Relaxed structures from a DFT study of the aqueous cleavage of the Si-N bond of Si(NHSiH3)3-NH2 (a cluster model of silicon nitride) by HF; 3 further explicit waters

They can include metastable forms and fragments. Learned potentials proposed many of the starting structures.

The reactants' complex (1 F, 21 H, 4 N, 3 O and 4 Si atoms, singlet), relaxed in B3LYP-D4 in a continuum of water:
33
pbc="F F F"
Si -1.18 3.192 -0.736
N -0.635 1.556 -0.901
Si -0.646 0.354 0.294
N 0.925 -0.061 0.794
Si 2.402 0.76 0.396
N -1.615 0.781 1.626
Si -1.05 1.137 3.23
N -1.347 -1.155 -0.448
F 0.099 -1.784 -2.552
O 0.757 0.584 -3.371
O -0.181 -3.259 1.109
O 1.643 -3.088 -0.929
H -2.655 3.28 -0.572
H -0.564 3.861 0.438
H -0.791 3.916 -1.97
H -0.201 1.314 -1.805
H 1.034 -0.917 1.341
H 3.472 0.183 1.244
H 2.783 0.595 -1.031
H 2.283 2.214 0.664
H -2.623 0.863 1.483
H -2.21 1.642 4.002
H -0.502 -0.064 3.911
H 0.017 2.168 3.21
H -1.187 -1.975 0.175
H -0.846 -1.398 -1.358
H -2.353 -1.092 -0.642
H 1.677 0.723 -3.102
H 0.547 -0.35 -3.085
H 0.511 -3.316 0.401
H -0.576 -4.143 1.151
H 1.09 -2.608 -1.61
H 1.921 -3.911 -1.357

The products' complex (1 F, 21 H, 4 N, 3 O and 4 Si atoms, singlet), relaxed in B3LYP-D4 in a continuum of water:
33
pbc="F F F"
Si -1.748 1.391 2.065
N -1.44 0.33 0.73
Si -0.331 0.708 -0.606
N -0.629 2.121 -1.594
Si -0.051 3.718 -1.331
N 1.166 -0.184 -0.698
Si 2.648 0.178 0.089
N 0.094 -1.801 2.025
F 0.499 1.814 0.555
O -1.114 -0.414 -1.733
O 1.002 -3.611 0.105
O -0.641 -3.011 -1.964
H -3.003 0.918 2.714
H -1.956 2.815 1.697
H -0.677 1.331 3.092
H -2.242 -0.241 0.463
H -1.086 1.959 -2.489
H 1.432 3.835 -1.263
H -0.593 4.381 -0.116
H -0.489 4.537 -2.499
H -0.464 -1.051 1.539
H 3.637 -0.849 -0.345
H 2.576 0.099 1.575
H 3.227 1.505 -0.248
H 0.89 -1.369 2.507
H -0.494 -2.273 2.719
H 0.445 -2.5 1.324
H 1.178 -0.996 -1.311
H -2.036 -0.205 -1.934
H 0.847 -4.538 0.339
H 0.418 -3.438 -0.681
H -0.237 -3.131 -2.836
H -0.826 -2.029 -1.892

An intermediate (1 F, 21 H, 4 N, 3 O and 4 Si atoms, singlet), relaxed in B3LYP-D4 in a continuum of water:
33
pbc="F F F"
Si -0.283 1.946 1.937
N 0.033 0.385 1.287
Si -0.727 -0.32 -0.104
N -2.122 -1.348 0.05
Si -3.766 -0.833 0.134
N -0.069 0.027 -1.702
Si -0.859 1.052 -2.862
N 0.472 -1.904 0.037
F -1.769 1.074 -0.252
O 2.502 -0.992 2.708
O 2.379 1.424 -1.138
O 3.271 -0.847 0.071
H -0.026 3.058 0.982
H -1.668 2.122 2.449
H 0.642 2.133 3.09
H 0.782 -0.123 1.762
H -1.985 -2.351 0.156
H -4.592 -2.055 0.341
H -4.045 0.09 1.266
H -4.254 -0.17 -1.103
H 1.484 1.031 -1.295
H -0.149 0.859 -4.155
H -2.292 0.732 -3.086
H -0.756 2.486 -2.498
H 0.359 -2.386 0.934
H 0.287 -2.602 -0.69
H 2.228 2.15 -0.514
H 3.062 0.019 -0.362
H 2.878 -0.911 1.801
H 2.894 -0.261 3.207
H 1.47 -1.652 -0.035
H 0.485 -0.71 -2.14
H 4.132 -1.124 -0.275
